Relaxed structures from a DFT study of these cases:
- Si2Cl6 adsorbed on bare TiN(100)
- the reaction Si2Cl6 → Si(SiCl3)Cl2* + Cl* on bare TiN(100)
- the reaction Si2Cl6 → SiCl3* + SiCl3* on bare TiN(100)

They can include metastable forms and reference structures, such as a clean host or a free molecule. Learned potentials proposed many of the starting structures, and made any amorphous part.

A slab (Cl6N52Si2Ti52), relaxed in r2SCAN+rVV10 with the first 52 atoms held:
112
Lattice="10.77 0 0 0 10.77 0 0 0 27.5" pbc="T T F"
N 0 0 6
Ti 2.071 0.414 6
N 4.142 0.828 6
Ti 6.214 1.243 6
N 8.285 1.657 6
Ti 10.356 2.071 6
N 1.657 2.485 6
Ti 3.728 2.9 6
N 5.799 3.314 6
Ti 7.87 3.728 6
N 9.942 4.142 6
Ti 1.243 4.557 6
N 3.314 4.971 6
Ti 5.385 5.385 6
N 7.456 5.799 6
Ti 9.527 6.214 6
N 0.828 6.628 6
Ti 2.9 7.042 6
N 4.971 7.456 6
Ti 7.042 7.87 6
N 9.113 8.285 6
Ti 0.414 8.699 6
N 2.485 9.113 6
Ti 4.557 9.527 6
N 6.628 9.942 6
Ti 8.699 10.356 6
Ti 0 0 8.112
N 2.071 0.414 8.112
Ti 4.142 0.828 8.112
N 6.214 1.243 8.112
Ti 8.285 1.657 8.112
N 10.356 2.071 8.112
Ti 1.657 2.485 8.112
N 3.728 2.9 8.112
Ti 5.799 3.314 8.112
N 7.87 3.728 8.112
Ti 9.942 4.142 8.112
N 1.243 4.557 8.112
Ti 3.314 4.971 8.112
N 5.385 5.385 8.112
Ti 7.456 5.799 8.112
N 9.527 6.214 8.112
Ti 0.828 6.628 8.112
N 2.9 7.042 8.112
Ti 4.971 7.456 8.112
N 7.042 7.87 8.112
Ti 9.113 8.285 8.112
N 0.414 8.699 8.112
Ti 2.485 9.113 8.112
N 4.557 9.527 8.112
Ti 6.628 9.942 8.112
N 8.699 10.356 8.112
Ti 2.069 0.383 10.235
N 4.139 0.822 10.248
Ti 6.203 1.24 10.22
N 8.283 1.653 10.237
Ti 10.363 2.045 10.215
N 1.66 2.484 10.239
Ti 3.736 2.881 10.223
N 5.798 3.316 10.236
Ti 7.865 3.733 10.216
N 9.941 4.144 10.236
Ti 1.242 4.585 10.217
N 3.313 4.973 10.239
Ti 5.376 5.397 10.224
N 7.457 5.802 10.24
Ti 9.538 6.247 10.225
Ti 2.881 7.064 10.236
N 4.968 7.459 10.25
Ti 7.053 7.873 10.231
N 2.477 9.109 10.244
Ti 4.531 9.522 10.235
N 6.628 9.941 10.24
Ti 8.725 10.338 10.228
N 0.825 6.636 10.261
N 9.117 8.289 10.27
Ti 0.409 8.698 10.3
N 0.004 10.763 10.261
Ti 8.268 1.662 12.227
Ti 1.67 2.499 12.228
Ti 5.798 3.317 12.234
Ti 9.93 4.123 12.223
Ti 3.328 4.968 12.234
Ti 7.455 5.782 12.235
Ti 6.606 9.953 12.233
N 2.076 0.429 12.316
Ti 4.154 0.853 12.321
N 10.347 2.106 12.317
N 1.25 4.521 12.317
N 9.516 6.192 12.324
N 2.91 7.027 12.316
Ti 5.002 7.441 12.321
N 7.028 7.866 12.342
Ti 2.559 9.12 12.311
N 4.57 9.532 12.31
N 8.68 10.373 12.325
Ti 10.755 0.096 12.369
N 6.223 1.251 12.356
N 3.731 2.906 12.374
N 7.867 3.727 12.375
N 5.387 5.375 12.375
Ti 0.835 6.531 12.369
Ti 9.022 8.278 12.372
N 0.414 8.699 12.712
Si 0.487 8.714 14.551
Cl 10.754 0.353 14.786
Cl 0.946 6.294 14.786
Cl 8.96 8.257 14.846
Cl 4.195 0.493 14.908
Cl 4.901 7.792 14.91
Si 3.199 9.249 14.93
Cl 2.876 9.187 16.968

A slab (Cl6N52Si2Ti52), relaxed in r2SCAN+rVV10 with the first 52 atoms held:
112
Lattice="10.77 0 0 0 10.77 0 0 0 27.5" pbc="T T F"
N 0 0 6
Ti 2.071 0.414 6
N 4.142 0.828 6
Ti 6.214 1.243 6
N 8.285 1.657 6
Ti 10.356 2.071 6
N 1.657 2.485 6
Ti 3.728 2.9 6
N 5.799 3.314 6
Ti 7.87 3.728 6
N 9.942 4.142 6
Ti 1.243 4.557 6
N 3.314 4.971 6
Ti 5.385 5.385 6
N 7.456 5.799 6
Ti 9.527 6.214 6
N 0.828 6.628 6
Ti 2.9 7.042 6
N 4.971 7.456 6
Ti 7.042 7.87 6
N 9.113 8.285 6
Ti 0.414 8.699 6
N 2.485 9.113 6
Ti 4.557 9.527 6
N 6.628 9.942 6
Ti 8.699 10.356 6
Ti 0 0 8.112
N 2.071 0.414 8.112
Ti 4.142 0.828 8.112
N 6.214 1.243 8.112
Ti 8.285 1.657 8.112
N 10.356 2.071 8.112
Ti 1.657 2.485 8.112
N 3.728 2.9 8.112
Ti 5.799 3.314 8.112
N 7.87 3.728 8.112
Ti 9.942 4.142 8.112
N 1.243 4.557 8.112
Ti 3.314 4.971 8.112
N 5.385 5.385 8.112
Ti 7.456 5.799 8.112
N 9.527 6.214 8.112
Ti 0.828 6.628 8.112
N 2.9 7.042 8.112
Ti 4.971 7.456 8.112
N 7.042 7.87 8.112
Ti 9.113 8.285 8.112
N 0.414 8.699 8.112
Ti 2.485 9.113 8.112
N 4.557 9.527 8.112
Ti 6.628 9.942 8.112
N 8.699 10.356 8.112
N 0.001 -0.001 10.245
Ti 2.099 0.418 10.222
Ti 6.196 1.222 10.232
Ti 10.357 2.067 10.23
N 1.658 2.484 10.243
Ti 3.734 2.88 10.225
N 5.801 3.312 10.247
Ti 7.871 3.721 10.229
N 9.941 4.143 10.243
Ti 1.243 4.557 10.229
N 3.315 4.969 10.244
Ti 5.383 5.393 10.232
N 7.453 5.801 10.246
Ti 9.521 6.226 10.235
N 0.828 6.63 10.244
Ti 2.908 7.05 10.23
Ti 7.038 7.887 10.244
N 9.108 8.285 10.25
Ti 0.4 8.698 10.232
N 2.486 9.115 10.245
Ti 4.571 9.544 10.231
N 6.628 9.94 10.22
Ti 8.677 10.344 10.233
N 4.144 0.828 10.271
N 8.28 1.653 10.254
N 4.971 7.462 10.256
Ti 1.661 2.48 12.242
Ti 5.798 3.307 12.245
Ti 9.942 4.143 12.241
Ti 3.313 4.975 12.237
Ti 7.452 5.795 12.244
Ti 0.831 6.631 12.24
Ti 2.49 9.121 12.242
Ti 10.769 10.769 12.236
N 2.058 0.413 12.339
N 6.22 1.254 12.333
Ti 8.291 1.664 12.263
N 3.724 2.914 12.341
Ti 4.965 7.452 12.298
N 7.038 7.853 12.343
Ti 9.122 8.279 12.315
N 4.549 9.522 12.33
Ti 6.614 9.941 12.309
N 8.716 10.37 12.319
N 10.359 2.071 12.384
N 7.871 3.728 12.385
N 1.244 4.556 12.384
N 5.383 5.379 12.376
N 9.53 6.204 12.379
N 2.89 7.04 12.371
N 0.423 8.702 12.37
Ti 4.141 0.831 12.468
Cl 4.141 0.828 14.81
Si 7.189 9.85 14.821
Cl 8.951 8.52 14.934
Cl 4.676 7.469 15.115
Cl 7.964 0.857 15.637
Si 5.907 8.631 16.413
Cl 6.913 7.228 17.516
Cl 4.643 9.595 17.678

A slab (Cl6N52Si2Ti52), relaxed in r2SCAN+rVV10 with the first 52 atoms held:
112
Lattice="10.77 0 0 0 10.77 0 0 0 27.5" pbc="T T F"
N 0 0 6
Ti 2.071 0.414 6
N 4.142 0.828 6
Ti 6.214 1.243 6
N 8.285 1.657 6
Ti 10.356 2.071 6
N 1.657 2.485 6
Ti 3.728 2.9 6
N 5.799 3.314 6
Ti 7.87 3.728 6
N 9.942 4.142 6
Ti 1.243 4.557 6
N 3.314 4.971 6
Ti 5.385 5.385 6
N 7.456 5.799 6
Ti 9.527 6.214 6
N 0.828 6.628 6
Ti 2.9 7.042 6
N 4.971 7.456 6
Ti 7.042 7.87 6
N 9.113 8.285 6
Ti 0.414 8.699 6
N 2.485 9.113 6
Ti 4.557 9.527 6
N 6.628 9.942 6
Ti 8.699 10.356 6
Ti 0 0 8.112
N 2.071 0.414 8.112
Ti 4.142 0.828 8.112
N 6.214 1.243 8.112
Ti 8.285 1.657 8.112
N 10.356 2.071 8.112
Ti 1.657 2.485 8.112
N 3.728 2.9 8.112
Ti 5.799 3.314 8.112
N 7.87 3.728 8.112
Ti 9.942 4.142 8.112
N 1.243 4.557 8.112
Ti 3.314 4.971 8.112
N 5.385 5.385 8.112
Ti 7.456 5.799 8.112
N 9.527 6.214 8.112
Ti 0.828 6.628 8.112
N 2.9 7.042 8.112
Ti 4.971 7.456 8.112
N 7.042 7.87 8.112
Ti 9.113 8.285 8.112
N 0.414 8.699 8.112
Ti 2.485 9.113 8.112
N 4.557 9.527 8.112
Ti 6.628 9.942 8.112
N 8.699 10.356 8.112
Ti 2.052 0.382 10.236
N 4.136 0.826 10.237
Ti 6.218 1.243 10.214
N 8.288 1.653 10.237
Ti 10.362 2.038 10.231
N 1.655 2.487 10.24
Ti 3.727 2.895 10.214
N 5.799 3.314 10.233
Ti 7.869 3.732 10.214
N 9.943 4.14 10.24
Ti 1.237 4.589 10.23
N 3.311 4.975 10.237
Ti 5.381 5.384 10.214
N 7.462 5.802 10.237
Ti 9.546 6.242 10.236
Ti 2.866 7.056 10.237
N 4.971 7.457 10.24
Ti 7.067 7.875 10.226
Ti 0.416 8.699 10.155
Ti 4.531 9.523 10.233
N 6.628 9.94 10.239
Ti 8.731 10.345 10.238
N 0.822 6.645 10.259
N 9.127 8.291 10.265
N 2.473 9.108 10.259
N 0.006 10.752 10.259
Ti 4.143 0.85 12.228
Ti 8.265 1.657 12.23
Ti 1.669 2.503 12.229
Ti 5.797 3.315 12.228
Ti 9.929 4.122 12.23
Ti 3.331 4.972 12.229
Ti 7.457 5.778 12.227
Ti 4.991 7.44 12.228
Ti 6.608 9.956 12.229
Ti 10.755 0.095 12.348
N 2.085 0.425 12.345
Ti 0.839 6.532 12.349
N 2.919 7.039 12.346
Ti 9.028 8.273 12.307
Ti 2.588 9.128 12.321
N 6.209 1.249 12.378
N 10.349 2.088 12.36
N 3.734 2.904 12.377
N 7.864 3.724 12.376
N 1.248 4.539 12.359
N 5.389 5.38 12.38
N 9.513 6.201 12.361
N 7.037 7.867 12.358
N 4.565 9.531 12.379
N 8.679 10.36 12.361
N 0.378 8.692 12.976
Si 0.61 8.738 14.68
Cl 0.045 0.232 14.852
Cl 0.958 6.429 14.852
Cl 2.649 9.145 15.084
Cl 8.144 8.095 15.211
Si 9.815 8.425 16.43
Cl 10.002 6.811 17.662
Cl 9.369 9.987 17.664

A slab (Cl6N52Si2Ti52), relaxed in r2SCAN+rVV10 with the first 52 atoms held:
112
Lattice="10.77 0 0 0 10.77 0 0 0 27.5" pbc="T T F"
N 0 0 6
Ti 2.071 0.414 6
N 4.142 0.828 6
Ti 6.214 1.243 6
N 8.285 1.657 6
Ti 10.356 2.071 6
N 1.657 2.485 6
Ti 3.728 2.9 6
N 5.799 3.314 6
Ti 7.87 3.728 6
N 9.942 4.142 6
Ti 1.243 4.557 6
N 3.314 4.971 6
Ti 5.385 5.385 6
N 7.456 5.799 6
Ti 9.527 6.214 6
N 0.828 6.628 6
Ti 2.9 7.042 6
N 4.971 7.456 6
Ti 7.042 7.87 6
N 9.113 8.285 6
Ti 0.414 8.699 6
N 2.485 9.113 6
Ti 4.557 9.527 6
N 6.628 9.942 6
Ti 8.699 10.356 6
Ti 0 0 8.112
N 2.071 0.414 8.112
Ti 4.142 0.828 8.112
N 6.214 1.243 8.112
Ti 8.285 1.657 8.112
N 10.356 2.071 8.112
Ti 1.657 2.485 8.112
N 3.728 2.9 8.112
Ti 5.799 3.314 8.112
N 7.87 3.728 8.112
Ti 9.942 4.142 8.112
N 1.243 4.557 8.112
Ti 3.314 4.971 8.112
N 5.385 5.385 8.112
Ti 7.456 5.799 8.112
N 9.527 6.214 8.112
Ti 0.828 6.628 8.112
N 2.9 7.042 8.112
Ti 4.971 7.456 8.112
N 7.042 7.87 8.112
Ti 9.113 8.285 8.112
N 0.414 8.699 8.112
Ti 2.485 9.113 8.112
N 4.557 9.527 8.112
Ti 6.628 9.942 8.112
N 8.699 10.356 8.112
N 0.001 0.002 10.241
Ti 2.066 0.446 10.219
N 4.14 0.832 10.242
Ti 6.205 1.255 10.222
N 8.288 1.659 10.24
Ti 10.378 2.078 10.224
Ti 3.711 2.924 10.24
Ti 7.86 3.738 10.233
N 9.944 4.144 10.246
Ti 1.265 4.536 10.234
N 3.319 4.972 10.244
Ti 9.517 6.21 10.233
N 0.83 6.622 10.247
Ti 2.918 7.016 10.228
N 4.972 7.451 10.248
Ti 7.031 7.849 10.239
N 9.111 8.282 10.242
Ti 0.417 8.702 10.225
N 2.485 9.114 10.24
Ti 4.557 9.513 10.223
N 6.627 9.939 10.24
Ti 8.7 10.352 10.225
N 1.659 2.489 10.275
N 5.792 3.317 10.25
Ti 5.378 5.382 10.276
N 7.451 5.795 10.253
Ti 0.006 0.005 12.24
Ti 4.131 0.826 12.234
Ti 8.287 1.652 12.228
Ti 9.951 4.136 12.243
Ti 0.817 6.634 12.237
Ti 9.113 8.288 12.238
Ti 2.484 9.11 12.228
Ti 6.629 9.946 12.231
N 2.074 0.399 12.33
N 6.218 1.223 12.349
N 10.343 2.066 12.338
N 3.735 2.891 12.343
Ti 5.809 3.285 12.291
Ti 7.458 5.792 12.306
N 2.878 7.062 12.318
Ti 4.972 7.482 12.311
N 4.553 9.544 12.348
N 7.883 3.713 12.353
N 1.231 4.566 12.353
Ti 3.306 4.979 12.355
N 5.399 5.385 12.382
N 9.536 6.216 12.379
N 7.049 7.883 12.372
N 0.414 8.7 12.383
N 8.7 10.356 12.382
Ti 1.66 2.483 12.485
Cl 1.652 2.394 14.813
Si 3.755 5.567 14.913
Cl 4.568 7.624 14.906
Cl 6.017 2.785 15
Cl 7.54 5.705 15.054
Si 5.805 4.726 15.775
Cl 2.543 5.642 16.601
Cl 6.095 4.585 17.783

A slab (Cl6N52Si2Ti52), relaxed in r2SCAN+rVV10 with the first 52 atoms held:
112
Lattice="10.77 0 0 0 10.77 0 0 0 27.5" pbc="T T F"
N 0 0 6
Ti 2.071 0.414 6
N 4.142 0.828 6
Ti 6.214 1.243 6
N 8.285 1.657 6
Ti 10.356 2.071 6
N 1.657 2.485 6
Ti 3.728 2.9 6
N 5.799 3.314 6
Ti 7.87 3.728 6
N 9.942 4.142 6
Ti 1.243 4.557 6
N 3.314 4.971 6
Ti 5.385 5.385 6
N 7.456 5.799 6
Ti 9.527 6.214 6
N 0.828 6.628 6
Ti 2.9 7.042 6
N 4.971 7.456 6
Ti 7.042 7.87 6
N 9.113 8.285 6
Ti 0.414 8.699 6
N 2.485 9.113 6
Ti 4.557 9.527 6
N 6.628 9.942 6
Ti 8.699 10.356 6
Ti 0 0 8.112
N 2.071 0.414 8.112
Ti 4.142 0.828 8.112
N 6.214 1.243 8.112
Ti 8.285 1.657 8.112
N 10.356 2.071 8.112
Ti 1.657 2.485 8.112
N 3.728 2.9 8.112
Ti 5.799 3.314 8.112
N 7.87 3.728 8.112
Ti 9.942 4.142 8.112
N 1.243 4.557 8.112
Ti 3.314 4.971 8.112
N 5.385 5.385 8.112
Ti 7.456 5.799 8.112
N 9.527 6.214 8.112
Ti 0.828 6.628 8.112
N 2.9 7.042 8.112
Ti 4.971 7.456 8.112
N 7.042 7.87 8.112
Ti 9.113 8.285 8.112
N 0.414 8.699 8.112
Ti 2.485 9.113 8.112
N 4.557 9.527 8.112
Ti 6.628 9.942 8.112
N 8.699 10.356 8.112
Ti 2.073 0.414 10.223
N 4.143 0.827 10.239
Ti 6.215 1.233 10.229
N 8.284 1.657 10.241
Ti 10.355 2.067 10.223
N 1.657 2.485 10.238
Ti 3.728 2.902 10.222
N 5.799 3.314 10.242
Ti 7.868 3.737 10.229
N 9.94 4.143 10.238
Ti 1.242 4.556 10.223
N 3.317 4.972 10.24
Ti 5.393 5.397 10.236
N 7.455 5.803 10.242
Ti 9.515 6.22 10.232
N 0.827 6.627 10.24
Ti 2.908 7.043 10.228
N 4.974 7.457 10.241
N 9.11 8.284 10.241
Ti 0.406 8.696 10.228
N 2.487 9.113 10.24
Ti 4.57 9.52 10.232
N 6.63 9.938 10.241
Ti 8.691 10.343 10.235
N 10.768 10.767 10.24
Ti 7.042 7.871 10.266
Ti 0.002 0.003 12.232
Ti 4.137 0.83 12.231
Ti 8.29 1.661 12.233
Ti 1.657 2.484 12.233
Ti 5.794 3.31 12.233
Ti 9.948 4.14 12.23
Ti 3.312 4.965 12.233
Ti 0.833 6.625 12.231
Ti 2.481 9.117 12.231
Ti 7.458 5.792 12.266
Ti 4.965 7.456 12.266
Ti 9.12 8.283 12.266
Ti 6.627 9.948 12.265
N 2.07 0.416 12.39
N 6.212 1.252 12.382
N 10.357 2.072 12.389
N 3.727 2.898 12.389
N 7.873 3.718 12.381
N 1.244 4.554 12.389
N 5.379 5.377 12.385
N 9.538 6.206 12.37
N 2.891 7.039 12.381
N 7.042 7.87 12.427
N 0.424 8.701 12.381
N 4.545 9.535 12.37
N 8.705 10.364 12.385
Cl 7.675 5.431 15.105
Cl 4.547 7.522 15.102
Cl 9.539 8.219 15.107
Cl 6.409 10.311 15.104
Si 8.011 7.223 16.047
Si 6.073 8.518 16.046
Cl 8.595 6.831 17.955
Cl 5.484 8.91 17.952

A slab (Cl6N52Si2Ti52), relaxed in r2SCAN+rVV10 with the first 52 atoms held:
112
Lattice="10.77 0 0 0 10.77 0 0 0 27.5" pbc="T T F"
N 0 0 6
Ti 2.071 0.414 6
N 4.142 0.828 6
Ti 6.214 1.243 6
N 8.285 1.657 6
Ti 10.356 2.071 6
N 1.657 2.485 6
Ti 3.728 2.9 6
N 5.799 3.314 6
Ti 7.87 3.728 6
N 9.942 4.142 6
Ti 1.243 4.557 6
N 3.314 4.971 6
Ti 5.385 5.385 6
N 7.456 5.799 6
Ti 9.527 6.214 6
N 0.828 6.628 6
Ti 2.9 7.042 6
N 4.971 7.456 6
Ti 7.042 7.87 6
N 9.113 8.285 6
Ti 0.414 8.699 6
N 2.485 9.113 6
Ti 4.557 9.527 6
N 6.628 9.942 6
Ti 8.699 10.356 6
Ti 0 0 8.112
N 2.071 0.414 8.112
Ti 4.142 0.828 8.112
N 6.214 1.243 8.112
Ti 8.285 1.657 8.112
N 10.356 2.071 8.112
Ti 1.657 2.485 8.112
N 3.728 2.9 8.112
Ti 5.799 3.314 8.112
N 7.87 3.728 8.112
Ti 9.942 4.142 8.112
N 1.243 4.557 8.112
Ti 3.314 4.971 8.112
N 5.385 5.385 8.112
Ti 7.456 5.799 8.112
N 9.527 6.214 8.112
Ti 0.828 6.628 8.112
N 2.9 7.042 8.112
Ti 4.971 7.456 8.112
N 7.042 7.87 8.112
Ti 9.113 8.285 8.112
N 0.414 8.699 8.112
Ti 2.485 9.113 8.112
N 4.557 9.527 8.112
Ti 6.628 9.942 8.112
N 8.699 10.356 8.112
Ti 2.073 0.391 10.226
N 4.139 0.825 10.224
Ti 6.196 1.24 10.227
N 8.281 1.654 10.238
Ti 10.361 2.043 10.212
N 1.661 2.486 10.237
Ti 3.749 2.88 10.229
N 5.799 3.312 10.244
Ti 7.85 3.729 10.221
N 9.938 4.141 10.235
Ti 1.247 4.581 10.213
N 3.319 4.969 10.238
Ti 5.387 5.372 10.223
N 7.458 5.804 10.241
Ti 9.539 6.245 10.226
Ti 2.876 7.055 10.227
N 4.971 7.459 10.246
Ti 7.059 7.886 10.24
Ti 4.549 9.546 10.245
Ti 8.706 10.337 10.24
N 0.826 6.634 10.253
N 9.118 8.29 10.271
Ti 0.411 8.7 10.33
N 2.483 9.11 10.263
N 6.626 9.943 10.254
N 0.001 10.764 10.251
Ti 8.273 1.666 12.23
Ti 1.663 2.506 12.226
Ti 9.926 4.118 12.221
Ti 3.337 4.966 12.233
Ti 7.456 5.786 12.236
Ti 4.994 7.445 12.238
Ti 10.748 0.118 12.34
N 2.077 0.424 12.326
Ti 4.115 0.846 12.319
N 6.222 1.253 12.292
N 10.346 2.108 12.328
N 3.718 2.911 12.349
Ti 5.807 3.321 12.315
N 1.252 4.519 12.32
N 9.52 6.191 12.327
Ti 0.841 6.5 12.347
N 2.922 7.036 12.33
Ti 2.569 9.114 12.307
Ti 6.608 9.954 12.318
N 8.689 10.376 12.327
N 7.876 3.732 12.361
N 5.385 5.386 12.376
N 7.033 7.861 12.391
Ti 9.033 8.278 12.359
N 4.558 9.517 12.374
N 0.401 8.695 12.549
Si 0.698 8.763 14.362
Cl 0.03 0.31 14.782
Si 4.857 0.996 14.818
Cl 0.999 6.305 14.775
Cl 9.31 8.293 14.895
Cl 5.863 2.951 14.956
Cl 6.537 10.387 14.977
Cl 4.011 0.849 16.69
